Relaxed point defects in CuLi3Ga2Al2Ge8N16 (P1)

Each is one defect in a periodic cell, named by the atoms that it adds and removes. Nearby atoms may have rearranged, and its site needn't be the most stable one. Unless it was free, the lattice is the bulk crystal's, which may come from another functional.

One N vacancy (Al4Cu2Ga4Ge16Li6N31, charge -3), loosely relaxed in r2SCAN:
63
Lattice="6.3116 -7.4396 0.0003 -6.3236 0.4203 -7.4243 6.3237 0.4209 -7.4244" pbc="T T T"
Al 1.56 -0.543 -13.719
N 1.681 -2.25 -12.933
N 4.823 -6.673 -12.356
Ge 6.308 -5.567 -12.431
N 7.768 -6.715 -12.294
Ge 3.164 -2.434 -11.826
N 6.27 -4.384 -10.982
N 3.207 -4.105 -10.998
N 3.078 -1.092 -10.568
Ga -1.577 -0.067 -10.607
Ge 1.566 -0.083 -10.601
N 0.035 -1.136 -10.31
Ga 1.586 -4.454 -9.949
Ge 4.725 -4.433 -9.907
Ga 7.892 -4.425 -9.907
N 1.694 -6.193 -9.197
N 4.636 -6.171 -9.208
N 7.978 -6.244 -9.228
Ge 6.302 -1.994 -8.972
Li 3.22 -2.05 -8.769
Ge -0.002 -2.051 -8.7
N -1.49 -3.154 -8.561
N 4.808 -3.274 -8.502
N 1.498 -3.135 -8.515
N 7.829 -3.227 -8.444
Ge 3.142 -6.388 -8.091
Ge 9.459 -6.381 -8.084
Cu 6.319 -6.376 -7.981
N 6.313 -0.917 -7.293
N -3.167 -0.612 -7.255
N 3.162 -0.615 -7.27
N -0.01 -0.896 -7.235
Al -1.596 -3.981 -6.875
N 3.134 -5.017 -6.791
N 9.493 -5.022 -6.786
Ge 1.591 -3.963 -6.841
Al 4.745 -4.017 -6.847
Ge 7.898 -4.012 -6.814
N 0.004 -4.953 -6.558
N 6.319 -4.985 -6.493
Ge 4.751 -0.946 -6.303
Ge -1.604 -0.902 -6.236
Al 1.596 -0.896 -6.231
N 4.634 -2.66 -5.556
N -1.686 -2.648 -5.54
N 1.675 -2.648 -5.506
Li 3.128 -5.995 -5.011
Ge 6.324 -6.044 -4.954
Li 9.479 -5.993 -5.013
N 4.771 -7.055 -4.92
N 7.846 -7.065 -4.895
Li 6.313 -2.945 -4.435
Ge 3.177 -2.839 -4.4
Li -0.01 -2.879 -4.338
N 3.179 -4.521 -3.582
N 6.268 -4.787 -3.545
N 3.193 -1.508 -3.151
Ge 1.368 -0.622 -3.078
Ga -1.388 -0.602 -3.046
Ge 4.709 -4.839 -2.522
N 4.587 -6.508 -1.751
Li 3.096 -2.458 -1.348
Cu 6.313 -6.865 -0.634

One N vacancy (Al4Cu2Ga4Ge16Li6N31, charge +1), loosely relaxed in r2SCAN:
63
Lattice="6.3116 -7.4396 0.0003 -6.3236 0.4203 -7.4243 6.3237 0.4209 -7.4244" pbc="T T T"
Al 1.597 -0.524 -13.675
N 1.685 -2.249 -12.949
Ge 6.316 -5.608 -12.508
N 4.806 -6.681 -12.326
N 7.796 -6.721 -12.27
Ge 3.161 -2.469 -11.836
N 6.281 -4.387 -11.067
N 3.192 -4.125 -10.999
N 3.134 -1.108 -10.551
Ga -1.572 -0.084 -10.591
Ge 1.571 -0.092 -10.589
N 0.04 -1.151 -10.32
Ga 1.586 -4.458 -9.957
Ga 7.89 -4.45 -9.977
Ge 4.746 -4.436 -9.985
N 8.006 -6.237 -9.244
N 4.634 -6.149 -9.235
N 1.626 -6.234 -9.14
Ge 0.006 -2.052 -8.7
Li 3.175 -2.061 -8.732
Ge 6.323 -2.038 -8.694
N -1.473 -3.174 -8.576
N 4.857 -3.185 -8.584
N 1.486 -3.161 -8.523
N 7.806 -3.155 -8.52
Ge 3.182 -6.406 -8.098
Ge 9.452 -6.406 -8.09
Cu 6.327 -6.392 -8.014
Cu 0.065 -6.083 -7.658
N 6.311 -0.808 -7.251
N -0.012 -0.89 -7.239
N -3.143 -0.617 -7.248
N 3.148 -0.615 -7.243
Ge 1.603 -4.045 -6.885
Al 4.744 -3.985 -6.887
Al -1.755 -3.926 -6.926
N 3.186 -5.019 -6.848
N 9.417 -5.016 -6.838
Ge 7.863 -3.98 -6.847
N 6.31 -4.989 -6.542
Ge 4.716 -0.939 -6.255
Al 1.574 -0.965 -6.237
Ge -1.585 -0.935 -6.238
N -1.679 -2.694 -5.552
N 4.624 -2.661 -5.556
N 1.655 -2.737 -5.543
Li 3.153 -6.003 -5.038
Ge 6.31 -6.009 -4.979
Li 9.453 -6.005 -5.036
N 4.817 -7.107 -4.866
N 7.776 -7.148 -4.819
Li -0.009 -2.924 -4.417
Ge 3.155 -2.905 -4.43
Li 6.312 -2.947 -4.435
N 6.28 -4.807 -3.55
N 3.207 -4.55 -3.565
N 3.113 -1.534 -3.146
Ga -1.561 -0.477 -3.105
Ge 1.556 -0.499 -3.125
N 0.034 -1.559 -2.88
Ge 4.736 -4.864 -2.525
N 4.7 -6.55 -1.67
Li 3.15 -2.465 -1.336

One N vacancy (Al4Cu2Ga4Ge16Li6N31, charge -1), loosely relaxed in r2SCAN:
63
Lattice="6.3116 -7.4396 0.0003 -6.3236 0.4203 -7.4243 6.3237 0.4209 -7.4244" pbc="T T T"
Al 1.568 -0.516 -13.687
N 1.688 -2.242 -12.954
Ge 6.308 -5.57 -12.402
N 4.807 -6.653 -12.311
N 7.777 -6.708 -12.265
Ge 3.167 -2.454 -11.846
N 6.255 -4.359 -10.968
N 3.202 -4.109 -11.007
N 3.153 -1.103 -10.566
Ga -1.586 -0.077 -10.576
Ge 1.599 -0.085 -10.589
N 0.053 -1.14 -10.314
Ge 4.702 -4.46 -9.916
Ga 1.595 -4.44 -9.944
Ga 7.879 -4.419 -9.926
N 1.717 -6.2 -9.216
N 4.643 -6.177 -9.189
N 8.004 -6.231 -9.233
Ge 6.05 -2.01 -8.784
Ge -0.003 -2.064 -8.705
Li 3.153 -2.064 -8.748
N -1.49 -3.174 -8.586
N 7.674 -3.074 -8.557
N 4.712 -3.306 -8.477
N 1.489 -3.154 -8.5
Ge 3.151 -6.394 -8.077
Ge 9.484 -6.391 -8.113
Cu 0.059 -6.444 -8.014
Cu 6.335 -6.387 -7.988
N 3.179 -0.605 -7.271
N -0.009 -0.896 -7.243
N 6.284 -0.917 -7.218
N -3.148 -0.604 -7.217
N 9.446 -4.943 -6.92
Al -1.596 -3.975 -6.896
Ge 7.853 -3.933 -6.893
N 3.122 -5.048 -6.756
Ge 1.585 -3.984 -6.83
Al 4.696 -4.024 -6.801
N -0.009 -4.965 -6.538
N 6.305 -4.959 -6.535
Al 1.604 -0.899 -6.262
Ge -1.58 -0.928 -6.225
Ge 4.719 -0.929 -6.231
N -1.676 -2.666 -5.54
N 4.619 -2.654 -5.513
N 1.68 -2.646 -5.514
Li 9.499 -5.922 -5.08
N 7.903 -7.01 -4.951
Li 3.172 -6.047 -4.974
Ge 6.364 -6.002 -4.991
N 4.898 -7.156 -4.813
Li -0.008 -3.004 -4.506
Ge 3.154 -2.864 -4.385
Li 6.322 -2.938 -4.434
N 6.29 -4.791 -3.558
N 3.188 -4.538 -3.551
Ge 1.476 -0.474 -3.229
N 3.116 -1.506 -3.127
Ga -1.344 -0.643 -3.013
Ge 4.744 -4.877 -2.534
N 4.669 -6.592 -1.773
Li 3.096 -2.449 -1.334

One N vacancy (Al4Cu2Ga4Ge16Li6N31, charge -2, atomic moments summing to 0.7 μB), loosely relaxed in r2SCAN:
63
Lattice="6.3116 -7.4396 0.0003 -6.3236 0.4203 -7.4243 6.3237 0.4209 -7.4244" pbc="T T T"
Al 1.564 -0.531 -13.702
N 1.685 -2.247 -12.941
Ge 6.31 -5.566 -12.417
N 4.818 -6.663 -12.336
N 7.773 -6.712 -12.278
Ge 3.165 -2.446 -11.834
N 6.265 -4.371 -10.974
N 3.206 -4.108 -11.001
N 3.103 -1.099 -10.565
Ga -1.58 -0.071 -10.594
Ge 1.575 -0.082 -10.594
N 0.041 -1.14 -10.312
Ga 1.591 -4.451 -9.946
Ge 4.715 -4.447 -9.911
Ga 7.889 -4.425 -9.917
N 1.704 -6.206 -9.216
N 4.639 -6.175 -9.2
N 7.989 -6.238 -9.227
Ge 6.183 -2.01 -8.887
Li 3.188 -2.058 -8.756
Ge -0.002 -2.058 -8.701
N -1.49 -3.164 -8.567
N 4.768 -3.287 -8.493
N 7.765 -3.16 -8.495
N 1.493 -3.147 -8.508
Ge 3.143 -6.394 -8.089
Ge 9.469 -6.385 -8.093
Cu 6.324 -6.38 -7.985
N 6.302 -0.92 -7.257
N 3.171 -0.611 -7.269
N -0.009 -0.896 -7.239
N -3.158 -0.609 -7.237
Al -1.592 -3.978 -6.878
Ge 7.878 -3.974 -6.851
N 3.128 -5.033 -6.781
N 9.473 -4.985 -6.844
Ge 1.588 -3.974 -6.834
Al 4.722 -4.019 -6.829
N -0.001 -4.963 -6.552
N 6.313 -4.971 -6.514
Ge 4.739 -0.939 -6.271
Ge -1.593 -0.915 -6.232
Al 1.6 -0.898 -6.246
N -1.676 -2.654 -5.531
N 4.628 -2.658 -5.537
N 1.679 -2.647 -5.51
Li 3.151 -6.017 -4.998
Ge 6.343 -6.02 -4.973
Li 9.491 -5.959 -5.046
N 4.827 -7.098 -4.869
N 7.871 -7.038 -4.921
Li -0.001 -2.909 -4.381
Ge 3.169 -2.853 -4.395
Li 6.318 -2.943 -4.436
N 6.279 -4.788 -3.55
N 3.185 -4.531 -3.569
Ge 1.427 -0.562 -3.17
N 3.163 -1.512 -3.137
Ga -1.416 -0.595 -3.04
Ge 4.726 -4.851 -2.527
N 4.62 -6.541 -1.762
Li 3.102 -2.455 -1.337
Cu 6.342 -6.876 -0.628

One Ga vacancy (Al4Cu2Ga3Ge16Li6N32, charge -3), loosely relaxed in r2SCAN:
63
Lattice="6.3116 -7.4396 0.0003 -6.3236 0.4203 -7.4243 6.3237 0.4209 -7.4244" pbc="T T T"
Al 1.573 -0.491 -13.662
N 1.696 -2.232 -12.952
N 4.733 -6.558 -12.453
Ge 6.245 -5.616 -12.381
N 7.767 -6.708 -12.241
Ge 3.165 -2.449 -11.825
N 6.27 -4.357 -10.981
N 3.186 -4.102 -10.983
N 3.153 -1.082 -10.564
Ge 1.518 -0.127 -10.566
N 0.172 -1.291 -10.349
Ga 7.904 -4.444 -9.969
Ge 4.731 -4.491 -9.921
Ga 1.577 -4.444 -9.923
N 1.677 -6.242 -9.229
N 8.006 -6.232 -9.237
N 4.693 -6.079 -9.073
Li 3.148 -2.051 -8.755
Ge 0.011 -2.051 -8.745
Ge 6.31 -2.049 -8.71
N 4.831 -3.149 -8.573
N -1.47 -3.188 -8.545
N 1.496 -3.18 -8.473
N 7.806 -3.153 -8.522
Ge 3.194 -6.388 -8.133
Ge 9.456 -6.399 -8.084
Cu 0.029 -6.377 -7.987
Cu 6.354 -6.419 -7.996
N 3.144 -0.62 -7.267
N -0.017 -0.91 -7.239
N 6.316 -0.895 -7.243
N -3.172 -0.589 -7.226
N 9.455 -4.979 -6.856
Al -1.573 -4.004 -6.861
Al 4.708 -3.988 -6.896
Ge 7.897 -3.959 -6.85
N 3.132 -5.011 -6.808
Ge 1.587 -3.984 -6.806
N 0.014 -4.96 -6.514
N 6.325 -4.945 -6.523
Ge -1.602 -0.931 -6.262
Al 1.581 -0.941 -6.254
Ge 4.725 -0.893 -6.202
N 4.612 -2.656 -5.566
N -1.695 -2.659 -5.542
N 1.682 -2.654 -5.509
Li 3.121 -5.993 -5.038
Ge 6.31 -5.99 -4.984
Li 9.449 -5.986 -5.005
N 4.81 -7.082 -4.902
N 7.764 -7.129 -4.849
Li -0.002 -2.934 -4.421
Li 6.293 -2.918 -4.434
Ge 3.174 -2.816 -4.369
N 3.21 -4.542 -3.584
N 6.272 -4.808 -3.542
Ge 1.613 -0.532 -3.161
N 3.031 -1.603 -3.054
Ga -1.574 -0.471 -3.149
N 0.005 -1.535 -2.889
Ge 4.721 -4.842 -2.514
N 4.627 -6.558 -1.762
Li 3.184 -2.436 -1.327

One Al vacancy (Al3Cu2Ga4Ge16Li6N32, charge -2, atomic moments summing to 0.9 μB), loosely relaxed in r2SCAN:
63
Lattice="6.3116 -7.4396 0.0003 -6.3236 0.4203 -7.4243 6.3237 0.4209 -7.4244" pbc="T T T"
Al 1.585 -0.529 -13.632
N 1.684 -2.269 -12.926
Ge 6.306 -5.568 -12.409
N 4.827 -6.678 -12.312
N 7.785 -6.699 -12.242
Ge 3.17 -2.473 -11.832
N 6.272 -4.395 -10.954
N 3.213 -4.112 -10.965
N 3.127 -1.106 -10.565
Ga -1.581 -0.109 -10.596
Ge 1.572 -0.084 -10.565
N 0.051 -1.15 -10.316
Ga 1.558 -4.49 -9.964
Ga 7.934 -4.43 -9.968
Ge 4.735 -4.439 -9.928
N 1.666 -6.269 -9.188
N 4.629 -6.177 -9.188
N 8.002 -6.22 -9.217
Ge 0.009 -2.054 -8.668
Li 3.151 -2.065 -8.723
Ge 6.332 -2.053 -8.683
N -1.484 -3.178 -8.552
N 1.478 -3.189 -8.51
N 4.865 -3.197 -8.549
N 7.822 -3.159 -8.509
Ge 3.128 -6.412 -8.062
Ge 9.499 -6.431 -8.079
Cu 6.292 -6.438 -8.038
N -0.179 -0.784 -7.372
N 3.339 -0.638 -7.426
N 6.354 -0.904 -7.213
N -3.193 -0.611 -7.202
N 3.158 -5.001 -6.853
N 9.472 -4.998 -6.851
Al -1.587 -3.998 -6.878
Al 4.73 -3.979 -6.85
Ge 7.907 -3.992 -6.841
Ge 1.578 -3.949 -6.8
N -0.019 -5.011 -6.566
N 6.322 -4.98 -6.556
Ge 4.691 -0.918 -6.286
Ge -1.586 -0.945 -6.243
N -1.697 -2.679 -5.539
N 4.621 -2.644 -5.543
N 1.576 -2.848 -5.39
Li 9.478 -6.004 -5.052
Li 3.155 -5.971 -5.035
Ge 6.353 -6.014 -4.969
N 4.824 -7.093 -4.892
N 7.859 -6.937 -4.705
Ge 3.105 -2.864 -4.463
Li -0.034 -2.925 -4.406
Li 6.299 -2.927 -4.437
N 6.263 -4.733 -3.571
N 3.217 -4.523 -3.568
Ge 1.57 -0.495 -3.216
N 3.117 -1.547 -3.118
Ga -1.57 -0.479 -3.146
N 0.028 -1.56 -2.87
Ge 4.737 -4.814 -2.534
N 4.641 -6.526 -1.811
Li 3.167 -2.461 -1.303
Cu 6.3 -6.833 -0.615

One Ge vacancy (Al4Cu2Ga4Ge15Li6N32, charge -4), loosely relaxed in r2SCAN:
63
Lattice="6.3116 -7.4396 0.0003 -6.3236 0.4203 -7.4243 6.3237 0.4209 -7.4244" pbc="T T T"
Al 1.586 -0.521 -13.683
N 1.689 -2.247 -12.933
Ge 6.311 -5.573 -12.41
N 4.828 -6.667 -12.334
N 7.781 -6.709 -12.268
Ge 3.182 -2.443 -11.828
N 6.283 -4.409 -10.958
N 3.217 -4.094 -10.988
N 3.112 -1.078 -10.567
Ga -1.654 -0.092 -10.581
Ge 1.569 -0.076 -10.576
N 0.055 -1.119 -10.316
Ga 1.574 -4.55 -9.94
Ge 4.731 -4.431 -9.914
Ga 7.915 -4.431 -9.936
N 4.609 -6.152 -9.205
N 7.988 -6.233 -9.207
N 1.578 -6.155 -9.055
Li 3.187 -2.06 -8.769
Ge 6.292 -2.052 -8.764
Ge 0.01 -2.062 -8.716
N -1.458 -3.198 -8.564
N 4.822 -3.229 -8.505
N 7.799 -3.159 -8.494
N 1.51 -3.132 -8.53
Ge 3.068 -6.382 -8.128
Ge 9.477 -6.398 -8.084
Cu 6.28 -6.37 -7.993
N -0.013 -0.901 -7.252
N 3.182 -0.63 -7.286
N 6.316 -0.925 -7.234
N -3.158 -0.588 -7.215
N 9.483 -4.969 -6.873
Al -1.578 -3.979 -6.882
Ge 1.619 -3.97 -6.858
N 3.161 -5.015 -6.779
Al 4.717 -3.997 -6.83
Ge 7.878 -3.991 -6.835
N 0.003 -4.933 -6.509
N 6.296 -4.938 -6.529
Ge 4.729 -0.943 -6.259
Ge -1.586 -0.906 -6.245
Al 1.59 -0.892 -6.191
N -1.708 -2.651 -5.572
N 1.702 -2.659 -5.535
N 4.625 -2.653 -5.549
N 7.883 -6.968 -5.052
Li 3.162 -6.003 -5.034
Ge 6.398 -6.039 -4.976
Li 9.472 -5.982 -5.01
N 4.831 -7.082 -4.879
Li 0.011 -2.938 -4.439
Li 6.298 -2.933 -4.427
Ge 3.162 -2.81 -4.346
N 6.27 -4.772 -3.568
N 3.178 -4.569 -3.593
Ga -1.48 -0.526 -3.136
N 3.269 -1.65 -3.02
N -0.166 -1.774 -2.945
Ge 4.722 -4.85 -2.549
N 4.608 -6.56 -1.792
Li 3.135 -2.437 -1.314
Cu 6.266 -6.848 -0.552

One Ge vacancy (Al4Cu2Ga4Ge15Li6N32, charge -3, atomic moments summing to 0.8 μB), loosely relaxed in r2SCAN:
63
Lattice="6.3116 -7.4396 0.0003 -6.3236 0.4203 -7.4243 6.3237 0.4209 -7.4244" pbc="T T T"
Al 1.584 -0.534 -13.676
N 1.686 -2.258 -12.934
Ge 6.313 -5.581 -12.409
N 4.825 -6.664 -12.339
N 7.781 -6.712 -12.273
Ge 3.181 -2.446 -11.833
N 6.28 -4.397 -10.977
N 3.218 -4.097 -10.991
N 3.105 -1.086 -10.568
Ga -1.647 -0.094 -10.588
Ge 1.565 -0.08 -10.583
N 0.051 -1.122 -10.317
Ga 1.582 -4.499 -9.971
Ge 4.735 -4.421 -9.921
Ga 7.909 -4.425 -9.94
N 7.982 -6.232 -9.218
N 4.618 -6.148 -9.211
N 1.614 -6.119 -9.039
Li 3.182 -2.057 -8.766
Ge 6.285 -2.055 -8.754
Ge 0.003 -2.06 -8.716
N -1.46 -3.198 -8.563
N 4.817 -3.23 -8.504
N 7.79 -3.16 -8.491
N 1.504 -3.142 -8.53
Ge 3.131 -6.392 -8.096
Ge 9.458 -6.401 -8.087
Cu 6.293 -6.379 -7.992
N -0.01 -0.901 -7.251
N 3.177 -0.629 -7.28
N 6.307 -0.898 -7.233
N -3.155 -0.598 -7.211
N 9.48 -4.976 -6.875
Al -1.584 -3.985 -6.889
Ge 1.618 -3.959 -6.85
N 3.152 -5.016 -6.786
Al 4.715 -3.996 -6.827
Ge 7.874 -4 -6.836
N 0.013 -4.991 -6.568
N 6.288 -4.948 -6.53
Ge 4.718 -0.952 -6.249
Ge -1.578 -0.92 -6.236
Al 1.587 -0.89 -6.181
N -1.696 -2.668 -5.567
N 1.689 -2.663 -5.523
N 4.617 -2.657 -5.54
N 7.878 -6.974 -5.026
Li 3.158 -6 -5.028
Ge 6.391 -6.045 -4.975
Li 9.473 -5.985 -5.014
N 4.824 -7.087 -4.879
Li 0.01 -2.912 -4.415
Li 6.295 -2.938 -4.427
Ge 3.152 -2.802 -4.333
N 6.265 -4.781 -3.563
N 3.175 -4.561 -3.589
Ga -1.5 -0.529 -3.138
N 3.249 -1.624 -3.01
N -0.155 -1.74 -2.921
Ge 4.714 -4.846 -2.547
N 4.613 -6.561 -1.777
Li 3.128 -2.442 -1.308
Cu 6.35 -6.837 -0.645

One interstitial N atom (Al4Cu2Ga4Ge16Li6N33, charge +1), loosely relaxed in r2SCAN:
65
Lattice="6.3116 -7.4396 0.0003 -6.3236 0.4203 -7.4243 6.3237 0.4209 -7.4244" pbc="T T T"
Al 1.581 -0.489 -13.637
N 1.655 -2.186 -12.889
Ge 6.334 -5.577 -12.355
N 4.821 -6.659 -12.295
N 7.8 -6.704 -12.217
Ge 3.176 -2.508 -11.859
N 6.313 -4.388 -10.924
N 3.233 -4.128 -10.94
Ge 1.611 -0.114 -10.563
N 3.149 -1.157 -10.539
Ga -1.559 -0.071 -10.548
N 0.057 -1.128 -10.266
Ga 1.615 -4.423 -9.936
Ge 4.764 -4.432 -9.899
Ga 7.956 -4.438 -9.901
N 1.676 -6.24 -9.17
N 4.663 -6.154 -9.163
N 8.103 -6.244 -9.23
Ge 0.013 -2.058 -8.66
Li 3.153 -2.069 -8.711
Ge 6.319 -2.074 -8.671
N -1.475 -3.165 -8.592
N 1.486 -3.172 -8.475
N 4.841 -3.174 -8.521
N 7.819 -3.15 -8.463
Cu 0.043 -6.354 -8.107
Ge 3.19 -6.39 -8.055
N 10.892 -5.92 -8.149
Cu 6.43 -6.413 -7.973
Ge 9.129 -6.476 -7.715
N -0.024 -0.894 -7.208
N 6.295 -0.853 -7.233
N -3.177 -0.6 -7.229
N 3.064 -0.742 -7.114
Al -1.658 -4.176 -6.988
N 3.147 -5 -6.816
Ge 1.586 -3.992 -6.806
Al 4.708 -3.979 -6.837
Ge 7.803 -3.917 -6.759
N 9.271 -4.989 -6.604
N 0.05 -5.027 -6.522
N 6.266 -4.986 -6.549
Ge -1.62 -0.994 -6.248
Ge 4.71 -0.937 -6.21
Al 1.503 -1.024 -6.13
N -1.708 -2.75 -5.603
N 4.636 -2.656 -5.504
N 1.633 -2.734 -5.438
Li 3.157 -6.002 -5.025
Ge 6.315 -6.002 -4.992
N 4.82 -7.118 -4.906
Li 9.444 -6.003 -4.889
N 7.763 -7.153 -4.781
Li -0.048 -3.003 -4.412
Ge 3.151 -2.867 -4.401
Li 6.339 -2.848 -4.417
N 6.395 -4.691 -3.654
N 3.224 -4.525 -3.578
Ga -1.568 -0.572 -3.22
N 3.131 -1.527 -3.1
Ge 1.567 -0.529 -3.115
N 0.041 -1.588 -2.86
Ge 4.838 -4.655 -2.673
N 4.876 -6.438 -2.045
Li 3.154 -2.463 -1.276

One interstitial N atom (Al4Cu2Ga4Ge16Li6N33, charge +3), loosely relaxed in r2SCAN:
65
Lattice="6.3116 -7.4396 0.0003 -6.3236 0.4203 -7.4243 6.3237 0.4209 -7.4244" pbc="T T T"
Al 1.603 -0.488 -13.663
N 1.705 -2.219 -12.897
Ge 6.324 -5.57 -12.385
N 4.829 -6.659 -12.325
N 7.804 -6.694 -12.267
Ge 3.209 -2.486 -11.809
N 6.297 -4.375 -10.958
N 3.217 -4.14 -10.986
Ga -1.642 -0.052 -10.631
Ge 1.66 -0.089 -10.638
N 3.157 -1.142 -10.528
N 0.048 -0.968 -10.134
Ga 7.932 -4.423 -9.973
Ga 1.63 -4.468 -9.925
Ge 4.747 -4.412 -9.949
N 8.091 -6.233 -9.271
N 1.674 -6.264 -9.197
N 4.609 -6.137 -9.205
Ge 0.023 -2.164 -8.684
Ge 6.329 -2.054 -8.68
Li 3.165 -2.039 -8.715
N -1.485 -3.199 -8.55
N 4.861 -3.177 -8.558
Cu 6.31 -6.872 -8.546
N 1.533 -3.186 -8.502
N 7.831 -3.147 -8.519
Ge 3.145 -6.402 -8.062
Ge 9.505 -6.391 -8.054
N -0.004 -0.994 -7.221
N 6.33 -0.871 -7.234
N -3.135 -0.61 -7.229
N 3.167 -0.59 -7.217
N 6.803 -5.995 -7.085
Al 4.635 -3.911 -6.886
Ge 8.111 -3.815 -6.859
N 3.15 -5.009 -6.826
N 9.513 -4.983 -6.821
Al -1.538 -3.991 -6.843
Ge 1.589 -3.988 -6.818
N 0.019 -5.003 -6.544
N 6.315 -4.95 -6.527
Ge -1.595 -0.961 -6.221
Al 1.604 -0.937 -6.206
Ge 4.744 -0.926 -6.242
N -1.669 -2.673 -5.517
N 1.7 -2.677 -5.504
N 4.669 -2.656 -5.521
Li 3.163 -5.981 -5.034
Li 9.476 -5.988 -5.03
N 4.816 -7.102 -4.871
N 7.805 -7.136 -4.774
Ge 6.317 -6.073 -4.779
Li 0.018 -2.943 -4.411
Ge 3.179 -2.897 -4.414
Li 6.322 -2.902 -4.403
N 3.219 -4.549 -3.574
N 6.294 -4.762 -3.51
N 3.138 -1.562 -3.113
Ge 1.589 -0.553 -3.115
Ga -1.556 -0.53 -3.123
N 0.048 -1.58 -2.868
Ge 4.716 -4.853 -2.505
N 4.657 -6.574 -1.758
Li 3.207 -2.448 -1.32
Cu 6.329 -6.809 -0.612

One interstitial N atom (Al4Cu2Ga4Ge16Li6N33, charge -1), loosely relaxed in r2SCAN:
65
Lattice="6.3116 -7.4396 0.0003 -6.3236 0.4203 -7.4243 6.3237 0.4209 -7.4244" pbc="T T T"
Al 1.573 -0.56 -13.662
N 1.672 -2.291 -12.923
Ge 6.303 -5.607 -12.397
N 4.813 -6.706 -12.306
N 7.768 -6.744 -12.262
Ge 3.174 -2.466 -11.832
N 6.269 -4.407 -10.969
N 3.265 -4.084 -10.989
N 3.126 -1.1 -10.563
Ga -1.606 -0.128 -10.573
Ge 1.563 -0.1 -10.574
N 0.034 -1.142 -10.306
Ga 1.514 -4.667 -10.25
Ge 4.722 -4.456 -9.943
Ga 7.862 -4.474 -9.918
N 1.644 -6.356 -9.233
N 7.966 -6.266 -9.208
N 4.6 -6.183 -9.219
Li 3.102 -2.121 -8.82
Ge 0.003 -2.149 -8.744
Ge 6.283 -2.123 -8.658
N 1.454 -3.298 -8.618
N 4.774 -3.177 -8.588
N -1.523 -3.185 -8.497
N 7.783 -3.2 -8.47
Ge 3.123 -6.429 -8.109
Ge 9.458 -6.427 -8.109
Cu 6.304 -6.442 -7.955
N 0.011 -0.951 -7.272
N 3.157 -0.657 -7.316
N 6.29 -0.937 -7.215
N -3.165 -0.625 -7.225
N 3.107 -5.047 -6.853
N 9.462 -5.016 -6.889
Ge 1.534 -4.052 -6.916
Al 4.62 -3.944 -6.923
Ge 7.856 -4.055 -6.797
Al -1.61 -4.007 -6.842
N 6.171 -4.902 -6.652
N -0.043 -5.023 -6.538
Al 1.607 -1.056 -6.282
Ge -1.567 -0.949 -6.27
Ge 4.682 -0.937 -6.254
N 1.667 -2.775 -5.554
N 4.574 -2.664 -5.559
N -1.689 -2.66 -5.535
Li 9.532 -5.933 -5.056
Li 3.101 -6.053 -5.048
Ge 6.045 -5.735 -4.997
N 4.826 -7.123 -4.895
N 1.757 -0.088 -4.753
N 7.738 -6.128 -4.642
Li -0.015 -2.977 -4.44
Ge 3.138 -2.963 -4.417
Li 6.264 -2.84 -4.442
N 3.12 -4.62 -3.573
N 6.047 -4.553 -3.543
Ge 1.626 -0.731 -3.061
Ga -1.546 -0.511 -3.15
N 3.197 -1.739 -3
N 0.009 -1.66 -2.853
Ge 4.624 -4.827 -2.462
N 4.619 -6.582 -1.789
Li 3.147 -2.541 -1.203
Cu 6.306 -6.859 -0.572

One interstitial N atom (Al4Cu2Ga4Ge16Li6N33, charge -3), loosely relaxed in r2SCAN:
65
Lattice="6.3116 -7.4396 0.0003 -6.3236 0.4203 -7.4243 6.3237 0.4209 -7.4244" pbc="T T T"
Al 1.611 -0.591 -13.677
N 1.763 -2.289 -12.973
Ge 6.341 -5.551 -12.422
N 7.796 -6.717 -12.333
N 4.835 -6.623 -12.304
Ge 3.193 -2.507 -11.878
N 6.283 -4.342 -10.994
N 3.212 -4.15 -10.991
Ge 1.616 -0.12 -10.667
N 3.167 -1.141 -10.6
Ga -1.564 -0.119 -10.604
N 0.067 -1.166 -10.37
Ga 7.932 -4.453 -9.982
Ga 1.594 -4.523 -9.934
Ge 4.738 -4.431 -9.948
N 8.061 -6.246 -9.423
N 4.588 -6.161 -9.243
N 1.678 -6.268 -9.092
Ge 0.033 -2.116 -8.768
Li 3.17 -2.019 -8.776
N -1.448 -3.206 -8.622
N 4.791 -3.18 -8.563
Ge 6.328 -2.143 -8.644
N 7.801 -3.26 -8.473
N 1.547 -3.175 -8.545
Cu 6.157 -6.368 -8.181
Ge 3.177 -6.382 -8.018
Ge 9.306 -6.36 -7.997
N 3.219 -0.637 -7.301
N -0.015 -1.123 -7.243
N 6.338 -0.932 -7.22
N -3.132 -0.618 -7.223
N 7.525 -6.241 -6.868
N 9.65 -4.907 -6.857
Al -1.492 -3.934 -6.899
N 3.126 -4.958 -6.805
Ge 7.833 -4.235 -6.805
Ge 1.588 -3.894 -6.824
Al 4.619 -3.839 -6.802
N 0.057 -4.949 -6.548
Ge 4.72 -0.852 -6.266
Al 1.58 -0.696 -6.282
Ge -1.547 -0.97 -6.25
N 6.106 -4.42 -6.09
N -1.63 -2.677 -5.511
N 1.651 -2.573 -5.512
N 4.509 -2.486 -5.488
Ge 6.444 -5.997 -5.149
Li 9.461 -5.977 -5.065
Li 3.211 -5.992 -5.042
N 4.914 -7.116 -4.918
Li 6.284 -3.124 -4.618
N 1.548 0.239 -4.619
Li 0.013 -2.892 -4.414
Ge 3.105 -2.817 -4.38
N 3.216 -4.517 -3.609
N 6.324 -4.919 -3.5
Ga -1.544 -0.482 -3.144
N 3.146 -1.58 -2.981
Ge 1.583 -0.553 -3.005
N 0.04 -1.612 -2.807
Ge 4.754 -4.921 -2.542
N 4.565 -6.603 -1.749
Li 3.17 -2.563 -1.234
Cu 6.234 -6.823 -0.558
